Relaxed structures: amorphous Ge50Se24Te17S9

A learned potential made each cell by melting and quenching, and DFT then relaxed it at 0 K.

A cell of the glass, with its volume free (50 Ge, 9 S, 24 Se and 17 Te atoms), relaxed in r2SCAN+rVV10:
100
Lattice="13.8331 0 0 0 13.8331 0 0 0 13.8331" pbc="T T T"
Te 9.143 1.976 0.039
Ge 1.284 6.037 0.104
Ge 5.649 4.263 0.318
Ge 0.157 9.326 0.309
Ge 6.774 10.894 0.457
Ge 6.146 1.731 0.588
Te 3.506 0.708 0.978
Se 9.2 5.728 1.077
Ge 11.465 8.964 1.068
Ge 6.714 6.328 1.43
Se 7.732 12.803 1.492
Ge 5.691 8.935 1.722
Te 13.285 1.398 1.823
Ge 10.058 3.587 1.87
Se 10.699 11.083 1.929
Ge 12.515 3.972 1.952
Te 3.45 10.377 2.173
Se 0.646 7.369 2.398
Ge 1.952 1.968 2.671
Ge 10.229 7.36 2.759
Se 2.542 4.236 2.872
Ge 3.849 12.829 3.333
Te 6.304 1.959 3.352
Ge 6.463 12.862 3.532
Ge 0.185 5.213 3.666
Ge 8.884 2.49 3.764
Se 0.451 11.161 3.758
Se 10.034 0.407 3.902
Se 6.95 5.655 3.918
Te 6.599 9.789 4.095
Ge 11.754 11.44 4.121
Se 11.119 5.672 4.214
Ge 8.233 7.78 4.273
Ge 0.395 8.766 4.525
Ge 13.24 0.626 4.584
S 1.788 0.947 4.703
Se 11.815 9.02 4.894
Te 3.499 7.317 5.127
S 12.724 2.777 5.307
Ge 8.236 13.306 5.281
Ge 3.659 2.995 5.737
Ge 5.137 5.288 5.747
Ge 1.054 6.315 6.12
Te 3.646 11.746 6.072
Se 9.014 11.225 6.203
Ge 0.926 11.842 6.19
Te 8.817 3.378 6.267
Ge 11.232 6.978 6.391
Se 8.876 7.61 6.522
Ge 11.276 11.867 6.789
Ge 11.214 2.481 6.901
Ge 3.627 9.255 6.931
S 2.03 4.271 7.155
Ge 8.032 0.861 7.439
S 5.06 2.024 7.521
Ge 1.231 9.537 7.515
Se 6.431 5.435 7.798
Se 10.61 0.365 7.892
Te 6.036 9.191 7.871
Se 0.525 0.893 8.144
Se 0.407 7.436 8.233
Ge 0.462 3.253 8.499
Se 12.034 4.052 8.522
Ge 4.09 0.302 9.019
Te 11.324 9.915 9.138
Se 6.383 12.878 9.203
Ge 5.708 7.101 9.433
Ge 5.613 3.337 9.496
S 3.45 6.826 9.547
Te 1.788 11.003 9.686
Te 8.362 2.513 9.91
Te 9.266 6.567 9.973
Ge 13.507 0.025 10.272
Ge 5.412 10.786 10.309
Ge 13.125 11.371 10.285
Ge 3.551 4.722 10.488
Se 1.058 4.148 10.632
S 7.574 9.831 10.673
S 4.649 1.64 10.939
Ge 11.239 7.952 11.192
Ge 6.807 0.488 11.309
Te 9.622 12.766 11.415
Se 1.697 0.1 11.596
Se 12.173 1.587 11.572
Ge 7.103 7.247 11.622
Ge 3.018 8.848 11.722
Ge 9.094 4.25 11.879
S 6.726 4.68 12.107
Se 0.674 7.841 12.223
Ge 8.523 10.683 12.529
Ge 0.53 2.413 12.651
Se 12.931 11.381 12.694
Te 4.998 12.145 12.786
Ge 3.559 5.136 13.003
S 9.937 8.856 13.063
Te 12.771 4.845 13.283
Se 4.322 7.419 13.254
Ge 11.149 13.754 13.425
Ge 2.724 10.818 13.466
Ge 1.068 12.751 13.741

A cell of the glass, with its volume free (50 Ge, 9 S, 24 Se and 17 Te atoms), relaxed in r2SCAN+rVV10:
100
Lattice="14.0317 0 0 0 14.0317 0 0 0 14.0317" pbc="T T T"
Ge 13.851 13.634 0.212
Se 1.842 7.379 0.347
Ge 10.754 7.758 0.324
Te 5.86 0.875 0.358
Se 4.789 4.864 0.688
Te 9.75 1.292 1.086
Ge 13.745 8.047 1.481
Ge 2.582 10.16 1.48
Ge 2.806 5.702 1.725
Ge 13.78 2.803 1.857
Se 3.326 12.53 1.909
Ge 11.744 4.33 2.126
S 6.337 9.198 2.132
S 13.587 0.569 2.222
Ge 4.222 1.685 2.335
S 7.691 4.215 2.414
Se 9.669 10.59 2.559
Ge 9.588 3.104 2.911
Ge 4.286 9.188 3.106
Ge 1.282 4.317 3.157
Ge 11.089 8.665 3.171
Se 7.384 12.981 3.332
Te 0.641 9.918 3.376
Ge 5.898 3.243 3.464
Te 13.389 6.124 3.464
Ge 7.512 10.472 3.53
Se 3.704 6.836 3.715
Ge 1.84 12.583 3.811
Te 9.193 6.849 3.872
Ge 5.292 0.134 4.124
Se 10.991 12.62 4.786
Se 12.287 2.113 4.966
Ge 5.053 5.023 4.962
Se 2.313 1.607 5.102
Ge 2.77 3.956 5.119
Ge 8.914 14.003 5.154
Ge 9.857 2.375 5.293
Se 6.477 1.838 5.416
Ge 4.614 9.915 5.48
S 6.905 9.95 5.622
Se 11.84 9.076 5.708
Te 4.006 12.513 5.815
Ge 6.926 6.728 6.009
Ge 10.342 7.258 6.143
Ge 12.214 0.088 6.221
Ge 9.875 10.701 6.216
S 11.599 5.579 6.794
Te 0.328 12.97 6.923
Te 0.95 7.347 7.023
S 7.841 4.791 7.073
Ge 1.884 4.91 7.205
Se 7.94 13.055 7.174
Ge 1.937 1.052 7.487
Ge 10.012 3.944 7.457
Ge 3.215 9.107 7.645
Se 8.73 8.048 7.779
Te 0.05 3.137 7.964
S 4.794 3.382 8.181
Te 5.06 7.221 8.221
Se 11.216 0.838 8.257
Se 10.996 11.064 8.346
Ge 9.763 13.022 8.752
Ge 3.597 5.129 9.023
Ge 7.936 6.106 9.246
Se 8.188 2.295 9.348
Ge 11.467 7.795 9.406
Ge 13.978 7.284 9.585
Te 5.976 10.435 9.608
Ge 5.973 2.708 9.938
Ge 1.686 3.12 10.094
Te 10.515 5.375 10.232
Ge 1.324 12.988 10.205
Te 4.703 0.41 10.543
Te 1.397 9.258 10.545
Se 12.925 12.374 10.689
S 0.585 1.221 11.042
Se 0.615 5.355 11.064
Ge 8.809 13.329 11.064
Ge 6.525 12.392 11.261
Ge 2.974 6.125 11.356
Te 7.731 8.499 11.387
Se 11.294 1.9 11.494
Ge 8.884 1.663 11.63
S 6.063 4.212 11.582
Te 11.316 8.919 11.896
Ge 5.164 9.19 11.966
Ge 13.533 10.372 12.022
Se 2.395 12.165 12.294
Ge 11.951 13.848 12.53
Ge 3.961 4.097 12.566
Ge 3.908 1.565 12.819
Ge 9.581 4.864 12.784
Se 10.053 12.386 12.876
Ge 1.482 1.071 13.158
Se 8.407 6.948 13.536
Te 5.987 11.351 13.506
Ge 7.936 2.847 13.744
Se 0.731 3.295 13.771
Se 11.808 5.455 13.951
Ge 0.809 11.318 13.977

A cell of the glass, with its volume free (50 Ge, 9 S, 24 Se and 17 Te atoms), relaxed in r2SCAN+rVV10:
100
Lattice="13.962 0 0 0 13.962 0 0 0 13.962" pbc="T T T"
Se 3.895 4.762 0.113
Ge 6.11 8.435 0.331
Te 8.174 6.758 0.588
Ge 10.122 8.545 0.998
Ge 3.821 0.397 1.144
Se 5.693 12.93 1.093
Ge 4.421 6.774 1.241
Se 0.586 2.618 1.35
Se 1.787 13.07 1.444
Se 9.265 0.063 1.503
Ge 12.705 1.068 1.718
Se 2.003 7.088 1.933
Se 12.67 11.034 1.877
Ge 2.657 10.846 1.971
Te 11.861 7.183 2.445
Te 7.57 3.601 2.518
Ge 6.391 9.476 2.567
Ge 8.842 9.974 2.561
Se 4.162 2.041 2.829
Ge 4.919 11.403 2.76
Se 11.402 2.793 2.979
Ge 9.494 12.284 3.09
Ge 9.168 1.774 3.204
S 5.229 5.963 3.201
Ge 1.701 3.289 3.413
Ge 1.631 9.047 3.379
Ge 13.2 12.992 3.396
Ge 13.037 9.313 3.509
Ge 2.723 5.724 4.197
Ge 8.505 5.46 4.281
Ge 5.782 7.876 4.496
S 11.135 12.75 4.528
Se 7.692 12.668 4.715
Ge 4.615 0.894 4.927
Te 13.799 5.311 4.865
S 0.997 1.697 4.969
Te 9.288 9.062 5
Ge 4.413 12.377 5.002
S 2.172 12.077 5.256
Te 3.256 8.519 5.356
Ge 8.596 0.869 5.47
Ge 12.002 3.018 5.468
S 9.891 4.057 5.723
Ge 11.792 9.671 5.727
Se 6.467 1.812 6.09
Se 6.712 5.258 6.104
Ge 2.807 1.883 6.278
Ge 10.756 0.733 6.845
Se 3.26 4.211 6.769
Se 11.685 7.52 6.839
Ge 7.8 11.037 6.757
Se 5.299 11.428 6.953
Se 13.396 13.161 7.061
Ge 0.972 4.891 7.182
Ge 7.497 7.345 7.344
Ge 1.692 12.483 7.436
Ge 8.209 3.748 7.543
Ge 12.165 11.23 7.713
Se 1.377 6.931 8.276
Te 9.96 12.513 8.33
S 13.815 3.442 8.449
Te 2.873 0.553 8.509
Te 5.095 7.765 8.57
Ge 13.126 7.785 8.689
Se 8.796 5.766 8.832
Te 10.742 2.428 9.035
Ge 7.175 0.247 9.174
Te 1.927 10.575 9.203
Te 5.787 2.61 9.584
S 9.401 9.004 9.568
Ge 13.345 10.074 9.622
S 11.92 6.427 10.104
Ge 12.238 0.252 10.225
Ge 7.786 10.363 10.537
Ge 8.925 1.435 10.646
Ge 0.314 4.045 10.639
S 2.565 3.902 10.67
Ge 5.567 6.221 10.699
Te 5.835 12.902 11.122
Ge 10.082 7.587 11.217
Ge 8.081 5.913 11.289
Te 1.362 7.546 11.642
Te 5.58 8.785 11.636
Se 13.726 1.84 11.698
Ge 5.486 1.398 11.872
Ge 3.36 5.696 11.873
Ge 8.436 3.454 11.994
Se 10.467 0.138 12.136
Ge 13.169 5.886 12.053
Ge 13.076 10.209 12.174
Se 13.632 12.536 12.441
Ge 10.721 9.475 12.745
Se 8.799 10.885 12.738
Ge 2.136 12.467 12.711
Te 3.092 1.645 12.954
Ge 11.848 1.788 13.332
Te 10.615 4.083 13.316
Se 6.926 2.313 13.545
Se 2.654 10.01 13.696
Ge 0.451 8.776 13.865

A cell of the glass, with its volume free (50 Ge, 9 S, 24 Se and 17 Te atoms), relaxed in r2SCAN+rVV10:
100
Lattice="13.9234 0 0 0 13.9234 0 0 0 13.9234" pbc="T T T"
Te 1.4 0.294 0.14
Ge 1.036 7.883 0.086
Ge 8.22 10.756 0.095
Se 7.972 0.832 0.271
Te 12 6.669 0.513
Se 4.153 3.008 0.579
Ge 9.468 12.853 0.813
Te 8.064 4.989 1.192
Te 6.026 11.566 1.452
Te 11.962 2.525 1.705
Ge 3.439 5.239 1.671
Ge 3.486 0.753 1.809
S 1.102 4.543 1.784
Ge 12.662 13.26 1.85
Ge 5.928 6.644 1.926
Te 9.552 9.127 1.868
Te 13.327 10.523 2.059
Ge 13.906 6.523 2.634
Ge 1.993 11.42 2.666
Se 10.427 12.975 2.997
Ge 12.113 4.642 3.244
Ge 7.607 8.09 3.321
Se 3.092 9.208 3.331
Ge 9.607 4.8 3.388
Se 5.609 1.494 3.639
Se 2.021 1.651 3.788
Ge 6.759 12.851 3.863
Ge 0.14 0.134 3.983
Se 4.001 4.796 4.061
Se 9.155 2.596 4.22
Se 4.338 12.431 4.597
Ge 2.105 6.21 4.695
Se 8.987 6.653 4.745
Se 7.606 10.107 4.727
Ge 12.777 11.102 4.703
S 1.05 12.12 4.914
Ge 7.039 2.604 5.352
Ge 3.848 10.141 5.371
Ge 3.897 0.955 5.471
Ge 12.63 3.586 5.451
Te 13.684 8.733 5.689
Se 0.968 4.248 6.108
Te 12.887 1.049 6.225
Ge 10.056 0.125 6.39
Se 7.284 0.456 6.456
Ge 6.012 9.673 6.477
Ge 5.845 4.482 6.777
S 11.18 4.531 6.877
Ge 1.975 9.409 6.876
S 6.159 7.526 7.04
Te 2.881 6.934 7.317
Te 9.629 11.267 7.277
Ge 11.623 6.864 7.554
Ge 8.436 7.201 7.572
Ge 0.318 5.978 7.769
S 4.906 2.69 7.952
Se 8.011 4.737 8.214
Te 4.012 12.832 8.216
S 10.168 1.129 8.447
Se 13.906 12.166 8.388
Ge 5.945 11.087 8.578
Ge 7.863 1.069 8.841
Ge 1.01 1.784 8.91
Ge 10.717 9.336 8.852
Ge 8.008 12.438 8.992
Ge 1.354 10.333 9.094
Ge 11.436 3.789 9.461
Se 8.475 8.544 9.844
Te 0.328 4.272 9.875
S 11.183 6.205 9.858
Se 13.829 8.563 9.895
Ge 4.717 3.298 10.09
Se 4.834 9.558 10.079
Se 4.73 5.694 10.228
Ge 7.108 5.229 10.467
Ge 12.853 12.55 10.505
Ge 2.84 1.808 10.723
Ge 10.928 10.981 10.689
Ge 3.744 13.354 10.776
Te 13.185 1.169 10.899
Ge 2.649 11.087 11.108
Ge 9.254 6.573 11.167
Se 8.832 11.986 11.217
Se 6.739 3.063 11.421
S 5.818 13.083 11.64
Ge 9.344 0.819 11.97
Te 10.225 3.652 12.175
Ge 13.606 9.21 12.236
Se 0.35 11.578 12.235
Ge 5.781 10.102 12.428
S 1.772 6.226 12.564
Se 11.255 9.628 12.641
Ge 2.286 2.461 13.029
Te 6.352 7.481 13.292
Se 11.214 13.691 13.265
Ge 0.815 4.396 13.396
Te 3.173 9.843 13.401
Ge 12.27 4.19 13.643
Ge 9.06 7.193 13.815
Ge 5.606 13.859 13.865

A cell of the glass, with its volume free (50 Ge, 9 S, 24 Se and 17 Te atoms), relaxed in r2SCAN+rVV10:
100
Lattice="13.9596 0 0 0 13.9596 0 0 0 13.9596" pbc="T T T"
Ge 3.06 10.822 0.028
Ge 1.583 8.867 0.232
Se 12.287 13.512 0.166
Ge 10.549 7.077 0.61
Ge 4.346 3.168 0.655
Se 2.574 1.254 0.835
S 5.886 6.33 0.833
Ge 10.901 1.352 1.063
Te 12.769 3.172 1.106
S 8.01 9.36 1.146
Ge 7.07 11.528 1.302
Te 9.28 4.686 1.487
Te 6.364 1.634 1.602
S 8.862 12.868 1.774
Ge 6.023 8.437 2.119
Ge 1.189 2.812 2.333
Ge 3.42 11.649 2.411
Ge 1.251 8.806 2.694
Se 3.855 4.446 2.845
Ge 6.66 4.984 2.844
Ge 3.088 0.079 2.871
Se 13.154 7.734 2.968
Se 11.92 11.289 3.092
Ge 9.154 8.449 3.151
Se 1.318 11.039 3.476
Ge 5.676 11.001 3.476
Ge 12.224 4.732 3.612
Ge 9.745 11.945 3.601
Ge 10.336 1.678 3.727
Ge 5.096 1.104 3.803
Te 3.314 7.707 4.043
Se 7.151 7.202 4.087
Te 0.874 0.763 4.187
Ge 11.604 9.101 4.269
Se 0.706 4.948 4.599
S 12.061 2.669 4.804
Ge 3.895 3.086 4.841
Se 8.493 10.349 4.757
Se 6.158 13.191 4.91
Te 8.367 3.013 4.959
Se 10.148 13.678 5.254
Ge 4.338 9.804 5.434
Se 11.188 6.302 5.737
Ge 1.596 2.804 5.997
Se 5.282 4.676 6.113
Ge 7.934 0.628 6.288
Ge 13.432 6.11 6.416
Ge 12.776 9.533 6.443
Ge 3.396 6.406 6.589
Ge 10.784 3.866 7.017
Se 5.297 8.072 7.022
Te 2.97 11.575 7.042
Se 13.263 11.889 6.979
S 0.437 8.034 7.104
Se 4.406 1.42 7.722
Te 10.605 9.234 7.976
Te 13.351 4.382 8.334
Ge 11.027 12.16 8.315
Ge 5.52 3.556 8.448
Te 7.443 11.691 8.536
Te 10.85 1.295 8.581
Ge 4.814 11.418 8.864
Se 0.739 0.465 9.025
Se 9.424 5.182 8.975
Ge 4.825 9.038 9.226
Ge 0.612 11.903 9.239
Ge 8.289 1.14 9.469
Te 3.273 4.91 9.467
Ge 3.018 0.867 9.593
Ge 11.65 7.977 10.048
Ge 11.571 5.406 10.237
Se 6.794 8.12 10.234
S 2.983 8.338 10.172
Ge 8.633 3.44 10.513
Se 12.166 11.877 10.547
Ge 3.914 12.802 10.714
Ge 12.268 2.177 10.767
S 13.674 8.74 10.818
Ge 7.826 10.249 10.801
Ge 3.211 2.834 11.03
Ge 6.573 4.641 11.358
Ge 4.319 6.828 11.457
Ge 10 9.117 11.569
Ge 0.619 5.694 11.653
Se 5.485 2.462 11.753
Ge 11.624 13.913 11.826
Te 8.973 13.757 11.866
S 10.413 3.269 12.039
S 5.595 13.255 12.11
Te 1.841 12.301 12.209
Se 9.215 6.883 12.431
Te 1.157 3.159 12.572
Ge 6.62 11.353 12.758
Ge 13.319 8.657 13.044
Se 4.922 9.637 13.111
Ge 8.902 2.068 13.531
Ge 7.544 5.383 13.56
Se 12.84 6.352 13.56
Te 2.439 6.473 13.588
Te 11.163 10.022 13.703

A cell of the glass, with its volume free (50 Ge, 9 S, 24 Se and 17 Te atoms), relaxed in r2SCAN+rVV10:
100
Lattice="13.9985 0 0 0 13.9985 0 0 0 13.9985" pbc="T T T"
S 2.973 10.73 0.49
Se 7.841 4.923 0.601
Se 5.521 1.789 0.886
Se 9.513 1.822 0.978
S 7.8 12.594 1.288
Ge 4.604 13.748 1.614
Ge 11.557 7.277 1.71
S 2.388 3.771 1.826
Ge 5.761 5.963 1.96
Te 12.833 2.075 2.077
Ge 4.602 3.635 2.229
Ge 1.038 7.658 2.159
Te 11.54 12.235 2.154
Te 2.044 13.585 2.231
Ge 9.481 13.794 2.193
Ge 9.312 6.106 2.315
Se 5.812 10.092 2.439
Te 0.292 10.189 2.359
Ge 8.34 9.636 2.607
Ge 7.991 2.723 2.718
Ge 6.235 12.415 2.889
Te 13.604 5.565 2.988
Te 3.34 7.227 3.478
Ge 0.888 1.572 3.61
Se 7.733 7.389 3.577
Se 9.745 4.343 3.879
Se 11.099 8.308 3.958
Ge 3.826 9.919 4.077
Ge 12.823 9.987 4.49
Te 8.794 0.641 4.622
Se 4.559 2.902 4.554
Ge 1.94 12.093 4.665
Ge 2.189 3.353 4.909
Se 8.82 10.692 4.927
Ge 11.415 12.149 4.864
Ge 11.655 5.971 4.962
Ge 7.262 12.461 5.136
Te 13.816 13.874 5.378
Ge 1.851 5.972 5.571
Se 0.674 8.962 5.732
Se 3.927 13.523 5.709
Te 4.86 9.592 6.469
Se 9.215 7.362 6.62
Ge 6.403 6.758 7.002
Ge 5.583 12.096 7.034
Ge 9.774 4.893 7.133
Se 7.189 4.276 7.296
Te 1.788 2.428 7.435
Ge 4.425 3.4 7.553
Se 13.112 5.955 7.613
Te 3.682 5.997 7.709
Ge 13.523 8.338 7.673
S 11.788 9.756 7.657
Ge 2.92 0.043 7.846
Te 11.875 2.25 7.924
S 6.778 0.822 7.983
Ge 10.134 0.226 8.141
Te 1.162 12.242 8.468
Ge 9.258 7.509 8.946
Se 7.931 11.367 9.238
Ge 5 0.341 9.283
S 6.959 7.568 9.387
Ge 8.415 1.5 9.6
Se 9.88 5.342 9.63
S 0.652 8.656 9.552
Ge 7.138 3.678 9.657
Ge 10.95 9.159 9.671
Se 11.351 13.167 10.044
Ge 13.09 5.518 10.119
Ge 12.141 3.163 10.347
Te 4.681 2.759 10.355
Se 1.407 5.112 10.478
Ge 9.953 11.241 10.593
Ge 6.456 12.736 10.565
Ge 12.848 7.968 10.783
Ge 3.833 9.726 10.785
Ge 6.794 5.82 10.888
Ge 1.976 11.545 10.9
S 10.281 2.643 11.507
Se 13.541 1.545 11.593
Se 4.585 6.044 11.714
Te 2.781 13.857 11.922
Te 7.787 0.443 11.966
Se 5.626 11.066 12.117
Ge 11.151 0.578 12.285
Te 13.71 11.468 12.281
Se 10.295 7.233 12.442
Ge 8.082 6.637 12.836
Ge 1.154 5.385 12.852
Se 9.651 11.148 12.91
Ge 13.166 9.033 12.976
Ge 3.251 8.922 13.12
Se 12.79 4.847 13.27
Ge 2.47 3.318 13.542
S 6.962 8.38 13.574
Ge 4.164 12.392 13.564
Ge 13.978 2.799 13.746
Ge 1.172 7.716 13.672
Ge 4.969 7.245 13.854
Ge 10.795 9.155 13.98
